Relaxed point defects in CdBeCuAlTe4 (I-4)

Each is one defect in a periodic cell, named by the atoms that it adds and removes. Nearby atoms may have rearranged, and its site needn't be the most stable one. Unless it was free, the lattice is the bulk crystal's, which may come from another functional.

One interstitial H atom (Al6Be6Cd6Cu6HTe24, charge +1), loosely relaxed in HSE06:
49
Lattice="3.0407 -9.1221 -5.9247 3.0407 9.1221 -5.9247 9.1221 -3.0407 5.9247" pbc="T T T"
Cu 6.096 -3.057 -8.857
Al 9.222 -0.127 -8.754
Cu 5.748 3.284 -8.576
Te 4.728 -4.713 -7.395
Te 7.426 -1.4 -7.373
Te 4.702 1.323 -7.365
Be 6.174 -6.033 -5.985
Cd 9.137 -3.058 -5.875
Cd 3.062 -3.021 -5.908
Be 6.096 -0.011 -5.878
Be 12.143 -0.007 -5.895
Cd 3.027 3.04 -5.874
Cd 9.126 3.025 -5.852
Be 6.059 6.08 -5.891
Te 4.908 -7.652 -4.578
Te 13.509 -4.767 -4.366
Te 7.459 -4.747 -4.392
Te 4.709 -1.351 -4.393
Te 10.787 -1.348 -4.398
Te 7.461 1.339 -4.391
Te 4.712 4.725 -4.403
H 4.141 -6.618 -3.476
Al 6.09 -3.038 -2.954
Al 6.106 3.049 -2.953
Cu 9.143 -6.094 -2.94
Al 12.131 -3.052 -2.942
Cu 3.036 0.001 -2.937
Cu 9.128 -0.002 -2.918
Al 12.14 3.059 -2.931
Cu 9.129 6.067 -2.919
Te 10.453 -10.467 -1.483
Te 7.776 -7.733 -1.457
Te 10.464 -4.426 -1.465
Te 1.684 -1.659 -1.464
Te 7.766 -1.677 -1.474
Te 4.43 1.656 -1.502
Te 10.476 1.666 -1.463
Te 7.773 4.407 -1.461
Te 4.425 -4.402 -1.437
Cd 12.007 5.991 -0.052
Be 9.114 -3.049 0.015
Cd 6.102 -0.004 0.023
Be 9.112 3.019 0.023
Te 10.462 -7.722 1.486
Te 7.742 -4.381 1.524
Te 4.442 -1.72 1.509
Te 10.488 -1.705 1.521
Te 7.75 1.673 1.523
Al 9.134 -0.009 2.976

One interstitial H atom (Al6Be6Cd6Cu6HTe24, atomic moments summing to 0.6 μB), relaxed in HSE06:
49
Lattice="3.0407 -9.1221 -5.9247 3.0407 9.1221 -5.9247 9.1221 -3.0407 5.9247" pbc="T T T"
Cd 6.124 -0.014 -11.738
Cu 6.106 -3.075 -8.803
Al 9.257 -0.12 -8.804
Te 7.48 -1.402 -7.361
Te 4.786 1.385 -7.412
Te 4.748 -4.743 -7.324
Be 6.141 -6.118 -5.868
Cd 3.059 -3.046 -5.855
Be 6.124 0.002 -5.899
Cd 3.077 3.024 -5.886
Cd 9.132 3.042 -5.899
Be 6.094 6.034 -5.907
Cd 9.15 -3.056 -5.835
Be 12.187 0.006 -5.842
H 2.783 -6.366 -4.685
Te 4.89 -7.566 -4.352
Te 7.489 -4.753 -4.358
Te 4.743 -1.35 -4.394
Te 10.82 -1.36 -4.359
Te 7.489 1.353 -4.386
Te 4.73 4.709 -4.377
Te 13.558 -4.752 -4.347
Cu 3.043 -6.105 -3.149
Cu 9.157 -6.098 -2.878
Al 6.095 -3.057 -2.93
Al 12.191 -3.049 -2.901
Cu 3.069 -0.013 -2.911
Cu 9.149 0.006 -2.903
Al 6.117 3.031 -2.912
Al 12.082 3.139 -2.877
Cu 9.157 6.091 -2.844
Te 4.377 -4.466 -1.521
Te 7.782 -1.678 -1.464
Te 10.519 -10.497 -1.387
Te 7.812 -7.778 -1.417
Te 10.5 -4.411 -1.43
Te 1.699 -1.664 -1.437
Te 4.438 1.65 -1.45
Te 10.477 1.674 -1.415
Te 7.792 4.398 -1.419
Be 9.132 -3.035 0.044
Cd 6.11 -0.019 0.065
Be 9.126 3.018 0.085
Te 7.706 -4.34 1.529
Te 4.487 -1.777 1.521
Te 10.52 -1.696 1.545
Te 10.392 -7.637 1.575
Te 7.765 1.658 1.58
Al 9.152 -0.026 3.038

One interstitial H atom (Al6Be6Cd6Cu6HTe24, charge -1), relaxed in HSE06:
49
Lattice="3.0407 -9.1221 -5.9247 3.0407 9.1221 -5.9247 9.1221 -3.0407 5.9247" pbc="T T T"
Cu 6.208 -2.901 -8.916
Te 4.813 -4.473 -7.403
Te 7.536 -1.315 -7.377
Te 4.774 1.407 -7.402
Be 5.343 -6.675 -6.649
Cd 3.035 -2.974 -5.857
Be 6.134 0.03 -5.916
Cd 3.068 3.076 -5.924
Cd 9.099 -3.071 -5.777
Cd 15.145 -3.039 -5.842
Te 4.678 -7.416 -4.41
Te 7.458 -4.792 -4.398
Te 13.497 -4.73 -4.38
Te 4.84 -1.391 -4.432
Te 10.808 -1.317 -4.384
Te 7.483 1.402 -4.4
Te 4.746 4.768 -4.439
Al 6.124 -9.062 -2.965
Cu 9.224 -6.067 -2.998
Al 6.245 -3.062 -2.958
Cu 3.132 -0.09 -3.047
Cu 3.062 -6.013 -2.926
Al 12.181 -3.004 -2.918
Cu 9.146 0.041 -2.913
Al 6.078 3.074 -2.938
Cu 9.104 6.096 -2.912
Te 4.42 1.606 -1.557
Te 7.8 -7.683 -1.485
Te 10.491 -4.377 -1.464
Te 4.443 -4.343 -1.497
Te 1.694 -1.604 -1.474
H 1.347 1.749 -1.54
Te 10.494 1.718 -1.459
Te 10.446 -10.472 -1.437
Te 7.779 -1.591 -1.43
Te 7.754 4.421 -1.434
Be 9.108 -9.083 0.02
Cd 6.096 -6.031 0.015
Be 3.069 -2.991 -0.015
Be 9.141 -2.99 0.004
Cd 6.125 0.102 0.11
Be 9.073 2.998 0.076
Te 10.494 -7.726 1.527
Te 7.765 -4.342 1.524
Te 4.431 -1.65 1.51
Te 10.595 -1.717 1.459
Te 7.894 1.574 1.638
Al 9.133 -6.029 2.995
Al 9.444 -0.194 3.273
